Relaxed structures from a DFT study of Mo on Al's site in Al7BN8 (Cm)

They can include metastable forms and reference structures, such as a clean host or a free molecule. Learned potentials proposed many of the starting structures, and made any amorphous part.

A periodic cell (Al41B6MoN48, charge -3, atomic moments summing to 3.2 μB), relaxed in r2SCAN:
96
Lattice="9.7657 0 0.0055 4.8829 -9.1373 0.0027 -0.0177 0 -10.5579" pbc="T T T"
Al 4.955 -6.119 -10.511
Al 9.694 -6.135 -10.498
N 12.855 -6.078 -10.548
Al 4.868 -3.062 -10.544
N 8 -3.064 -10.524
Al 9.871 -3.074 -10.534
Al 5.022 -0.021 -10.535
N 10.491 -7.652 -9.655
N 5.22 -7.69 -9.625
Al 12.349 -7.613 -9.637
Al 2.466 -4.613 -9.639
N 5.467 -4.562 -9.644
Al 7.392 -4.645 -9.61
N 10.369 -4.598 -9.641
N 5.492 -1.576 -9.625
Al 7.362 -1.575 -9.647
Al 2.488 -1.488 -9.63
N 10.372 -1.527 -9.632
Mo 7.465 -7.376 -9.513
Al 9.746 -7.595 -7.913
Al 4.959 -4.586 -7.859
Al 9.742 -4.612 -7.887
Al 9.813 -1.556 -7.855
Al 4.922 -1.507 -7.855
Al 4.943 -7.626 -7.828
N 3.03 -4.724 -7.797
N 7.905 -1.576 -7.823
N 3.013 -1.468 -7.78
N 12.788 -7.478 -7.746
N 7.859 -4.264 -7.738
N 7.905 -7.93 -7.495
Al 7.411 -6.09 -7.125
N 10.395 -9.131 -6.993
Al 12.227 -9.115 -6.976
N 5.535 -6.095 -6.988
N 10.58 -6.104 -7.01
B 12.203 -6.118 -7.001
Al 2.468 -3.096 -6.985
N 10.394 -3.084 -7.003
N 5.655 -3.023 -7.013
B 7.333 -2.986 -7.007
N 0.78 -0.05 -6.977
B 2.432 -0.051 -6.919
N 7.833 -2.972 -5.477
N 12.754 -6.117 -5.38
Al 4.885 -6.106 -5.284
N 7.991 -6.069 -5.287
Al 9.866 -6.099 -5.274
N 3.115 -3.073 -5.253
Al 9.728 -3.086 -5.281
Al 4.987 -3.048 -5.264
N 2.943 -0.081 -5.294
Al 4.838 -0.013 -5.285
Al 0.086 -0.035 -5.247
N 7.978 0 -5.238
Al 7.383 -4.518 -4.462
N 5.473 -7.616 -4.362
Al 7.355 -7.586 -4.406
N 10.334 -7.649 -4.35
Al 12.22 -7.647 -4.358
Al 2.516 -4.574 -4.367
N 5.491 -4.6 -4.369
N 10.434 -4.573 -4.395
N 5.479 -1.51 -4.35
Al 2.456 -1.614 -4.328
N 10.336 -1.588 -4.342
Al 7.361 -1.504 -4.347
N 8.084 -4.181 -2.849
Al 4.895 -7.691 -2.596
Al 9.805 -7.597 -2.561
Al 4.996 -4.591 -2.577
Al 9.835 -4.537 -2.62
Al 4.946 -1.552 -2.57
Al 9.792 -1.565 -2.567
N 12.77 -7.729 -2.524
N 7.862 -7.562 -2.534
N 3.069 -4.477 -2.523
N 3.036 -1.711 -2.519
N 7.884 -1.31 -2.499
N 5.685 -0.003 -1.754
N 5.662 -6.192 -1.744
N 10.392 -6.078 -1.725
Al 12.228 -6.09 -1.699
B 2.466 -3.053 -1.692
N 5.545 -3.065 -1.707
N 10.629 -3.053 -1.718
Al 7.397 -2.993 -1.711
Al 2.486 -0.081 -1.684
N 0.643 -0.046 -1.73
B 7.322 -0.011 -1.732
B 7.185 -6.483 -1.596
N 7.886 -5.889 -0.499
N 7.856 -0.044 -0.154
N 2.993 -3.072 -0.107
N 3.207 -0.116 -0.035
Al 9.744 -0.049 -0.001

A periodic cell (Al41B6MoN48, charge -3, atomic moments summing to 1.8 μB), relaxed in r2SCAN:
96
Lattice="9.7657 0 0.0055 4.8829 -9.1373 0.0027 -0.0177 0 -10.5579" pbc="T T T"
Al 5.002 -0.05 -10.551
Al 4.952 -6.136 -10.507
N 12.825 -6.101 -10.523
Al 4.873 -3.064 -10.543
N 7.999 -3.033 -10.523
Al 9.866 -3.048 -10.534
Al 9.735 -0.002 -10.537
N 10.275 -7.594 -9.666
Mo 7.545 -7.404 -9.711
N 5.378 -7.661 -9.602
Al 12.201 -7.589 -9.628
Al 2.476 -4.606 -9.63
N 5.463 -4.568 -9.646
Al 7.39 -4.632 -9.631
N 10.377 -4.571 -9.631
N 5.503 -1.571 -9.62
Al 7.369 -1.557 -9.637
Al 2.473 -1.522 -9.611
N 10.359 -1.509 -9.622
Al 9.711 -7.621 -7.854
Al 4.959 -4.594 -7.861
Al 9.746 -4.598 -7.878
Al 4.915 -1.523 -7.855
Al 4.955 -7.635 -7.835
N 12.767 -7.493 -7.78
N 3.027 -4.733 -7.789
N 7.858 -4.284 -7.76
N 7.902 -1.585 -7.818
Al 9.808 -1.559 -7.844
N 3.011 -1.491 -7.776
N 7.868 -7.952 -7.564
Al 7.403 -6.124 -7.168
Al 12.228 -9.129 -6.971
N 5.534 -6.107 -6.995
N 10.57 -6.113 -7.02
B 12.202 -6.121 -7.006
Al 2.468 -3.104 -6.969
N 10.394 -3.084 -6.994
N 5.655 -3.035 -7.014
B 7.332 -3.001 -7.013
N 0.773 -0.056 -6.97
N 5.508 -0.006 -6.994
B 2.421 -0.052 -6.927
N 7.831 -2.98 -5.496
N 12.762 -6.127 -5.395
Al 4.898 -6.114 -5.283
N 7.994 -6.08 -5.314
Al 9.868 -6.103 -5.273
Al 4.995 -3.054 -5.258
Al 9.724 -3.089 -5.27
N 2.943 -0.079 -5.305
Al 4.838 -0.026 -5.274
N 3.123 -3.072 -5.244
Al 0.091 -0.037 -5.235
N 7.981 -0.008 -5.239
Al 7.39 -4.527 -4.473
N 10.346 -7.655 -4.364
Al 12.228 -7.653 -4.361
N 5.477 -7.619 -4.352
Al 7.365 -7.585 -4.386
Al 2.532 -4.579 -4.366
N 5.501 -4.607 -4.368
N 10.452 -4.579 -4.41
Al 2.459 -1.609 -4.314
N 10.334 -1.592 -4.334
N 5.485 -1.516 -4.344
Al 7.37 -1.518 -4.336
N 8.125 -4.088 -2.898
Al 4.901 -7.684 -2.579
N 7.898 -7.593 -2.551
Al 9.801 -7.6 -2.578
Al 5.021 -4.606 -2.566
Al 9.85 -4.515 -2.643
Al 4.934 -1.55 -2.566
Al 9.784 -1.568 -2.559
N 12.769 -7.727 -2.526
N 3.086 -4.474 -2.523
N 3.028 -1.702 -2.501
N 7.879 -1.285 -2.48
N 10.423 -6.067 -1.774
N 10.571 -9.131 -1.745
B 12.202 -9.124 -1.734
N 5.634 -6.197 -1.714
Al 12.258 -6.084 -1.71
N 5.55 -3.06 -1.704
N 10.636 -3.051 -1.71
B 2.472 -3.041 -1.692
Al 7.399 -2.976 -1.712
N 0.617 -0.053 -1.716
Al 2.464 -0.026 -1.65
B 7.157 -6.672 -1.387
N 7.95 -5.8 -0.511
N 12.717 -9.125 -0.104
N 2.998 -3.084 -0.099
Al 9.751 -6.017 -0.044
N 3.206 -0.186 -0.016

A periodic cell (Al104B15MoN120, charge +3), relaxed in r2SCAN:
240
Lattice="9.7746 -9.1373 5.2844 -9.7746 -9.1373 -5.2844 4.8652 -9.1373 -10.5552" pbc="T T T"
N -1.696 -16.558 -13.173
Al 0.069 -22.865 -13.143
Al 0.074 -19.793 -13.112
Al -4.811 -16.759 -13.061
Al 0.094 -13.645 -13.113
N -1.887 -19.695 -13.017
N 0.807 -21.327 -12.29
N 0.638 -18.261 -12.281
N -4.207 -15.228 -12.275
N 0.848 -15.169 -12.271
Al -2.381 -15.063 -12.208
B -2.571 -18.685 -12.048
N 2.973 -21.332 -10.68
N -1.94 -18.353 -10.693
N 2.978 -15.219 -10.675
N -1.909 -12.164 -10.667
Al -0.01 -18.295 -10.561
Al -0.01 -12.164 -10.551
N 3.176 -24.38 -10.546
Al 0.123 -21.341 -10.531
N 3.125 -18.283 -10.537
Al -4.897 -15.224 -10.547
N -1.748 -15.23 -10.518
Al 0.133 -15.216 -10.521
N 3.139 -12.164 -10.529
N 0.589 -16.789 -9.657
Al 2.484 -16.788 -9.658
Al -2.411 -16.728 -9.651
N 5.584 -25.889 -9.614
Al 2.494 -22.885 -9.649
N 5.521 -22.815 -9.637
N 0.599 -19.785 -9.646
Al 2.485 -19.772 -9.646
N 5.498 -19.827 -9.642
N -4.282 -16.735 -9.649
N 5.491 -16.725 -9.641
N -4.273 -13.73 -9.641
Al -2.392 -13.722 -9.627
N 0.608 -13.665 -9.639
Al 2.49 -13.661 -9.65
N 5.496 -13.724 -9.638
N 0.606 -10.667 -9.637
Al 2.475 -10.686 -9.646
N 5.505 -10.615 -9.625
Al 4.943 -22.848 -7.853
Al 0.074 -19.818 -7.862
Al 4.954 -19.783 -7.863
Al 9.843 -19.785 -7.852
Al 4.948 -16.77 -7.869
Al 0.062 -16.749 -7.872
Al 9.836 -16.736 -7.859
Al -4.817 -13.69 -7.863
Al 0.066 -13.714 -7.865
Al 4.943 -13.714 -7.866
Al -4.811 -10.675 -7.879
Al 4.91 -10.72 -7.862
Al 0.062 -10.641 -7.865
N 3.042 -22.978 -7.804
N 7.925 -19.896 -7.798
N 3.036 -19.678 -7.81
N 3.029 -16.885 -7.819
N -1.854 -16.639 -7.819
N 7.921 -16.622 -7.801
N 7.928 -13.854 -7.807
N -1.85 -13.827 -7.798
N 3.03 -13.576 -7.809
N -6.727 -10.76 -7.807
N 3.022 -10.787 -7.807
N -1.857 -10.521 -7.804
N 3.072 -7.513 -7.809
N 7.945 -22.615 -7.744
N 0.662 -21.328 -7.001
Al 2.501 -21.32 -6.984
N 5.707 -21.316 -7.017
B 7.348 -21.269 -6.977
N 10.444 -21.28 -6.974
N 0.819 -18.281 -7.033
B 2.449 -18.284 -7.025
N 5.539 -18.273 -7.001
Al 7.377 -18.261 -6.983
N 10.602 -18.259 -7.008
B 7.334 -15.253 -7.007
N -4.067 -15.228 -7.029
B -2.441 -15.227 -7.011
N 0.651 -15.234 -7.017
Al 2.49 -15.235 -7.021
N 5.703 -15.238 -7.026
N 10.431 -15.231 -6.986
Al 7.369 -12.278 -6.956
B -7.32 -12.181 -7.006
N -4.231 -12.175 -6.999
Al -2.391 -12.177 -6.99
N 0.812 -12.177 -7.026
B 2.437 -12.186 -7.014
N 5.535 -12.204 -6.994
N 5.724 -9.211 -6.976
N -4.078 -9.127 -7.048
B -2.425 -9.135 -7.028
N 0.65 -9.132 -6.998
Al 2.485 -9.148 -6.983
N 2.985 -18.286 -5.425
N 12.764 -18.261 -5.385
N -1.913 -15.232 -5.416
N 7.861 -15.24 -5.402
N -6.784 -12.166 -5.395
N 2.973 -12.173 -5.42
N -1.929 -9.145 -5.405
N 2.981 -6.092 -5.402
N 3.141 -21.321 -5.259
Al 5.018 -21.317 -5.259
Al 0.122 -18.282 -5.282
Al 4.883 -18.278 -5.29
N 8.019 -18.267 -5.258
Al 9.892 -18.265 -5.257
Al -0.02 -15.234 -5.31
N 3.132 -15.229 -5.295
Al 5.011 -15.234 -5.279
Al 9.758 -15.235 -5.278
Al -4.883 -12.193 -5.285
N -1.762 -12.184 -5.263
Al 0.111 -12.177 -5.277
Al 4.869 -12.196 -5.277
N -6.577 -9.123 -5.26
Al -4.619 -9.15 -5.276
Al -0.014 -9.142 -5.284
N 3.117 -9.142 -5.257
Al 0.135 -6.084 -5.262
N 8.015 -12.214 -5.244
Al 4.974 -9.156 -5.204
Al 2.486 -16.737 -4.466
Al 2.474 -13.726 -4.459
N 0.622 -19.815 -4.363
Al 2.5 -19.829 -4.386
N 5.497 -19.768 -4.363
Al 7.377 -19.752 -4.366
Al -2.397 -16.783 -4.388
N 5.488 -16.774 -4.365
Al 7.373 -16.785 -4.372
N 0.615 -16.73 -4.386
N 10.392 -16.722 -4.353
Al 12.261 -16.719 -4.361
N -4.272 -13.683 -4.366
Al -2.397 -13.682 -4.385
N 0.602 -13.733 -4.391
N 5.488 -13.693 -4.362
Al 7.374 -13.703 -4.357
N 10.392 -13.748 -4.356
Al -2.384 -10.708 -4.356
N 0.598 -10.639 -4.365
Al 2.476 -10.633 -4.368
N -4.241 -7.589 -4.369
Al -2.332 -7.58 -4.371
N 0.593 -7.641 -4.362
Al 2.479 -7.647 -4.366
N 0.614 -4.537 -4.361
Al 2.495 -4.529 -4.366
Al 7.367 -10.761 -4.308
Al -7.274 -10.671 -4.341
N -4.289 -10.693 -4.343
N 5.492 -10.707 -4.347
Mo -7.139 -7.566 -4.315
Al 0.049 -16.785 -2.627
Al 9.841 -16.761 -2.579
Al 4.97 -16.721 -2.6
N 3.014 -16.577 -2.578
N 3.006 -13.881 -2.584
Al 0.042 -13.662 -2.628
Al 4.961 -13.722 -2.592
Al 9.851 -13.702 -2.578
Al 0.076 -10.668 -2.583
Al 4.944 -10.655 -2.569
Al -4.629 -7.557 -2.564
Al 0.078 -7.6 -2.575
Al 4.954 -7.628 -2.576
Al 0.094 -4.572 -2.578
N -1.84 -16.874 -2.538
N 7.918 -16.875 -2.522
N -1.852 -13.585 -2.533
N 7.926 -13.59 -2.519
N -1.847 -10.792 -2.519
N 7.927 -10.801 -2.502
N 3.031 -10.555 -2.53
N 3.036 -7.742 -2.529
N -1.853 -7.484 -2.519
N -1.819 -4.674 -2.509
N 3.038 -4.425 -2.516
B 2.349 -15.219 -2.182
Al 2.503 -18.261 -1.763
N 0.857 -15.229 -1.817
N 0.679 -18.253 -1.709
Al -2.376 -15.234 -1.715
N 5.532 -15.222 -1.704
Al 7.393 -15.226 -1.706
N 10.609 -15.236 -1.735
B 12.233 -15.218 -1.704
B -2.426 -12.189 -1.717
N 0.656 -12.195 -1.725
Al 2.488 -12.192 -1.712
N 5.7 -12.194 -1.738
B 7.347 -12.192 -1.711
Al -2.367 -9.145 -1.7
N 0.824 -9.139 -1.739
B 2.452 -9.133 -1.718
N 5.544 -9.143 -1.721
Al 7.384 -9.141 -1.704
N 0.666 -6.088 -1.718
Al 2.505 -6.09 -1.707
B -2.395 -6.049 -1.698
Al -2.359 -3.02 -1.699
N 0.837 -3.029 -1.734
N 7.876 -12.176 -0.121
N 2.988 -9.129 -0.132
Al 0.166 -15.171 -0.035
Al 5.026 -15.179 0.043
N 8.022 -15.217 0.022
Al 0.004 -12.172 -0.005
N 3.158 -12.174 0.006
Al 5.041 -12.162 0.024
Al 9.777 -12.177 -0.001
Al 0.139 -9.136 0.021
Al 4.888 -9.13 -0.003
N 8.026 -9.134 0.018
Al 0.012 -6.09 0.001
N 3.146 -6.088 0.015
Al 5.019 -6.093 0.015
Al 0.143 -3.047 0.019
Al -0.008 -0.03 -0.019
N 3.102 -15.164 0.165
Al 7.43 -13.714 0.931
Al 2.514 -10.665 0.905
N 5.512 -10.62 0.924
Al 7.393 -10.618 0.913
Al 2.505 -7.577 0.907
N 5.504 -7.636 0.919
Al 2.507 -4.611 0.91
N 5.545 -13.688 0.953
Al 2.517 -13.546 1.02
Al 9.86 -10.646 2.693
N 7.951 -10.515 2.759
B 7.354 -9.128 3.547

A periodic cell (Al104B15MoN120, charge +1, atomic moments summing to 1.8 μB), relaxed in r2SCAN:
240
Lattice="9.7746 -9.1373 5.2844 -9.7746 -9.1373 -5.2844 4.8652 -9.1373 -10.5552" pbc="T T T"
Al 0.059 -22.858 -13.135
Al 0.064 -19.793 -13.128
N -1.859 -19.671 -13.075
Al 0.103 -16.754 -13.084
Al -4.824 -16.74 -13.12
Al 0.063 -13.686 -13.133
N -1.827 -16.886 -12.945
N 0.808 -21.324 -12.29
N 0.654 -18.285 -12.261
N -4.234 -15.225 -12.271
N 0.813 -15.214 -12.28
B -2.455 -18.308 -12.218
Al -2.401 -15.186 -12.217
N 2.968 -21.323 -10.676
N -1.918 -18.291 -10.654
N 2.968 -15.227 -10.674
N -1.916 -12.181 -10.677
Al -4.903 -15.227 -10.551
Al 4.868 -15.227 -10.552
Al -0.015 -12.179 -10.554
N 3.135 -24.369 -10.533
Al 0.121 -21.323 -10.531
Al -0.015 -18.282 -10.543
N 3.127 -18.273 -10.528
N -1.757 -15.22 -10.509
Al 0.12 -15.222 -10.518
N 3.125 -12.177 -10.532
N 5.508 -25.906 -9.635
Al 2.485 -22.877 -9.644
N 5.492 -22.811 -9.632
N 0.606 -19.776 -9.631
Al 2.486 -19.766 -9.641
N 5.489 -19.822 -9.633
N 0.601 -16.779 -9.636
Al 2.483 -16.784 -9.641
N -4.28 -16.725 -9.638
Al -2.4 -16.721 -9.633
N 5.486 -16.724 -9.634
N -4.28 -13.729 -9.639
Al -2.399 -13.728 -9.627
N 0.605 -13.673 -9.632
Al 2.486 -13.668 -9.642
N 5.486 -13.729 -9.632
N 0.603 -10.681 -9.636
Al 2.481 -10.689 -9.642
N 5.49 -10.634 -9.633
Al 4.944 -22.852 -7.854
Al 0.068 -19.811 -7.854
Al 4.948 -19.784 -7.855
Al 9.833 -19.804 -7.85
Al 4.948 -16.762 -7.856
Al 0.066 -16.74 -7.854
Al 9.832 -16.739 -7.851
Al -4.819 -13.695 -7.86
Al 0.068 -13.714 -7.854
Al 4.948 -13.695 -7.854
Al -4.815 -10.679 -7.874
Al 4.945 -10.674 -7.851
Al 0.069 -10.646 -7.858
N 3.032 -22.971 -7.799
N 7.92 -22.714 -7.794
N 7.914 -19.92 -7.797
N 3.032 -19.673 -7.799
N 3.031 -16.877 -7.799
N -1.852 -16.626 -7.795
N 7.915 -16.626 -7.796
N -1.85 -13.828 -7.792
N 7.916 -13.832 -7.798
N 3.031 -13.578 -7.799
N -6.733 -10.796 -7.821
N 3.033 -10.78 -7.8
N -1.849 -10.533 -7.802
N 3.04 -7.492 -7.8
N 0.654 -21.322 -6.991
Al 2.494 -21.321 -6.985
N 5.701 -21.32 -7.013
B 7.329 -21.305 -6.986
N 10.42 -21.315 -6.985
N 0.817 -18.275 -7.015
B 2.447 -18.275 -6.999
N 5.538 -18.273 -6.994
Al 7.378 -18.272 -6.978
N 10.585 -18.272 -7.007
N -4.069 -15.228 -7.017
B -2.437 -15.229 -6.994
N 0.654 -15.227 -6.994
Al 2.494 -15.228 -6.985
N 5.702 -15.229 -7.015
B 7.331 -15.231 -6.994
N 10.421 -15.23 -6.986
B -7.32 -12.194 -7.009
N -4.23 -12.181 -6.997
Al -2.388 -12.181 -6.981
N 0.818 -12.179 -7.015
B 2.447 -12.18 -7
N 5.54 -12.183 -6.992
Al 7.379 -12.194 -6.969
N -4.059 -9.137 -7.042
B -2.43 -9.136 -7.018
N 0.647 -9.136 -6.986
Al 2.488 -9.138 -6.979
N 5.703 -9.142 -6.999
N 2.977 -18.275 -5.4
N 12.75 -18.27 -5.389
N -1.907 -15.228 -5.398
N 7.861 -15.23 -5.397
N -6.786 -12.199 -5.407
N 2.975 -12.176 -5.405
N -1.94 -9.132 -5.396
N 2.973 -6.092 -5.399
N 3.133 -21.327 -5.261
Al 5.009 -21.32 -5.256
Al 0.126 -18.274 -5.258
Al 4.878 -18.274 -5.28
N 8.018 -18.271 -5.253
Al 9.893 -18.271 -5.251
Al -0.009 -15.229 -5.279
N 3.134 -15.225 -5.26
Al 5.011 -15.225 -5.26
Al 9.759 -15.229 -5.271
Al -4.884 -12.194 -5.281
N -1.748 -12.185 -5.258
Al 0.128 -12.181 -5.259
Al 4.874 -12.183 -5.277
N -6.581 -9.235 -5.319
Al -4.677 -9.177 -5.287
Al -0.023 -9.131 -5.273
N 3.127 -9.135 -5.255
Al 0.115 -6.093 -5.255
N 8.018 -12.184 -5.247
Al 5.002 -9.138 -5.241
N 0.613 -19.822 -4.358
Al 2.492 -19.837 -4.383
N 5.496 -19.772 -4.361
Al 7.377 -19.76 -4.365
Al -2.391 -16.783 -4.368
N 5.495 -16.775 -4.362
Al 7.377 -16.782 -4.366
N 0.615 -16.725 -4.359
Al 2.493 -16.716 -4.381
Al 12.256 -16.718 -4.359
N -4.27 -13.684 -4.359
Al -2.389 -13.676 -4.367
N 0.611 -13.73 -4.362
Al 2.49 -13.729 -4.384
N 5.499 -13.679 -4.36
Al 7.379 -13.678 -4.363
N 10.381 -13.735 -4.351
Al -7.283 -10.689 -4.358
N -4.259 -10.7 -4.351
Al -2.376 -10.707 -4.355
N 5.491 -10.689 -4.353
N 0.604 -10.629 -4.36
Al 2.487 -10.625 -4.366
Mo -7.089 -7.64 -4.352
N -4.357 -7.59 -4.358
Al -2.404 -7.577 -4.363
N 0.604 -7.638 -4.357
Al 2.487 -7.645 -4.364
N 0.604 -4.546 -4.359
Al 2.488 -4.538 -4.367
N 10.38 -16.725 -4.35
Al 7.372 -10.705 -4.344
Al 0.071 -16.76 -2.585
Al 9.844 -16.763 -2.572
Al 4.961 -16.735 -2.589
Al 0.069 -13.684 -2.588
Al 4.96 -13.71 -2.587
Al 9.843 -13.694 -2.574
Al 0.078 -10.669 -2.578
Al 4.954 -10.645 -2.576
Al 0.064 -7.602 -2.582
Al 4.955 -7.624 -2.575
Al 0.075 -4.581 -2.578
N -1.841 -16.876 -2.521
N 7.927 -16.876 -2.519
N 3.041 -16.622 -2.525
N 3.038 -13.82 -2.544
N -1.843 -13.58 -2.521
N 7.926 -13.577 -2.517
N -1.838 -10.788 -2.517
N 7.924 -10.787 -2.509
N 3.037 -10.529 -2.523
N 3.037 -7.738 -2.521
N -1.867 -7.488 -2.523
N -1.842 -4.69 -2.517
N 3.037 -4.445 -2.522
Al 2.494 -18.292 -1.763
B 2.445 -15.194 -1.775
N 0.665 -18.273 -1.717
Al -2.379 -15.229 -1.704
N 0.828 -15.221 -1.75
N 5.553 -15.226 -1.725
Al 7.395 -15.225 -1.711
N 10.589 -15.229 -1.726
B 12.221 -15.227 -1.71
B -2.426 -12.186 -1.717
N 0.664 -12.182 -1.715
Al 2.503 -12.175 -1.708
N 5.706 -12.182 -1.734
B 7.339 -12.18 -1.713
Al -2.371 -9.148 -1.695
N 0.819 -9.132 -1.737
B 2.452 -9.132 -1.721
N 5.543 -9.136 -1.711
Al 7.384 -9.136 -1.694
B -2.423 -6.078 -1.709
N 0.655 -6.095 -1.716
Al 2.497 -6.093 -1.703
Al -2.38 -3.04 -1.702
N 0.826 -3.045 -1.737
N 3.006 -15.129 -0.192
N 7.868 -12.179 -0.116
N 2.984 -9.129 -0.123
Al 0.139 -15.209 0.009
Al 4.916 -15.183 -0.016
N 8 -15.228 0.029
Al -0.001 -12.176 0
N 3.147 -12.161 0.018
Al 5.025 -12.17 0.025
Al 9.766 -12.182 0.008
Al 0.138 -9.136 0.024
Al 4.884 -9.133 0.006
N 8.025 -9.136 0.029
N 3.143 -6.096 0.019
Al 5.02 -6.094 0.027
Al 0.131 -3.05 0.019
Al 0.001 -0.009 -0.006
N 5.512 -13.718 0.93
Al 7.395 -13.724 0.924
Al 2.498 -13.62 0.926
Al 2.504 -10.675 0.912
N 5.506 -10.628 0.927
Al 7.386 -10.624 0.92
Al 2.502 -7.581 0.915
N 5.504 -7.64 0.926
Al 2.501 -4.616 0.914
Al 9.845 -10.652 2.701
N 7.933 -10.531 2.765
B 7.348 -9.133 3.564
